Relaxed structures: P4/mmm TiAl(101) on C2/c Nb2O5(100)

2 cells of TiAl(101) on 1 of Nb2O5(100), with [10-1] along [010]; the film is strained by −1.2% and −1.4% in the plane and +0.6% along its normal. The learned potential PET-MAD placed the film on the substrate, for up to three pairs of terminations. DFT then relaxed up to 6 Å on each side of the interface, with the rest of the substrate held and the rest of the film rigid, and the same atoms of each slab alone.

The interface (10 Al, 12 Nb, 30 O and 10 Ti atoms), relaxed in r2SCAN+rVV10:
62
Lattice="4.868 0 0 0 5.5447 0 0 0 40.96" pbc="T T F"
O 4.728 2.349 6.544
O 0.142 5.122 6.547
Nb 3.782 0.767 7.345
O 2.331 2.125 7.329
Nb 1.077 3.539 7.344
O 2.537 4.896 7.327
O 4.353 0.87 9.136
O 0.513 3.641 9.137
O 2.152 0.005 10.473
O 2.714 2.777 10.472
Nb 3.685 1.32 10.874
Nb 1.184 4.093 10.874
O 0.352 2.2 11.68
O 4.516 4.972 11.68
O 2.786 1.142 12.771
O 2.082 3.915 12.771
Nb 1.259 2.033 13.587
Nb 3.609 4.805 13.587
O 0.276 0.571 13.969
O 4.592 3.344 13.969
O 1.948 2.5 15.308
O 2.92 5.272 15.308
O 4.592 1.657 16.648
O 0.276 4.429 16.648
Nb 3.609 0.195 17.03
Nb 1.259 2.967 17.03
O 2.082 1.086 17.845
O 2.786 3.858 17.845
O 0.326 2.767 18.914
O 4.586 5.519 18.946
Nb 1.116 1.079 19.622
Nb 3.633 3.767 19.84
O 2.413 5.394 20.369
O 2.365 2.543 20.566
O 0.156 1.147 21.38
O 0.01 3.794 21.444
Nb 3.666 5.358 21.999
Nb 1.198 2.598 22.572
O 2.422 1.144 22.9
O 2.432 4.033 22.855
O 4.528 2.558 23.907
O 4.434 5.346 23.971
Ti 3.12 1.22 24.803
Ti 3.115 3.937 24.795
Al 0.847 5.344 25.216
Al 0.814 2.579 25.326
Al 3.848 5.346 27.343
Ti 1.393 1.178 27.436
Al 3.831 2.576 27.352
Ti 1.395 3.971 27.441
Ti 4.653 1.189 29.721
Al 2.219 2.575 29.721
Ti 4.653 3.962 29.721
Al 2.219 5.348 29.721
Ti 3.07 1.188 32.019
Al 0.636 2.575 32.046
Ti 3.07 3.96 32.019
Al 0.636 5.347 32.046
Ti 1.482 1.185 34.314
Ti 1.482 3.958 34.314
Al 3.932 2.57 34.445
Al 3.932 5.342 34.445

The strained slab of P4/mmm TiAl(101) alone (10 Al and 10 Ti atoms), relaxed in r2SCAN+rVV10:
20
Lattice="4.868 0 0 0 5.5447 0 0 0 23.04" pbc="T T F"
Al 0.602 2.554 6.819
Al 0.602 5.326 6.818
Ti 3.044 1.168 6.95
Ti 3.044 3.941 6.95
Ti 1.474 1.169 9.207
Al 3.919 2.555 9.196
Ti 1.474 3.941 9.207
Al 3.919 5.327 9.196
Ti 4.784 1.17 11.518
Al 2.35 2.556 11.518
Ti 4.784 3.942 11.518
Al 2.35 5.328 11.518
Ti 3.202 1.168 13.816
Al 0.767 2.556 13.843
Ti 3.202 3.94 13.816
Al 0.767 5.328 13.843
Ti 1.613 1.166 16.111
Ti 1.613 3.938 16.111
Al 4.063 2.55 16.242
Al 4.063 5.323 16.242
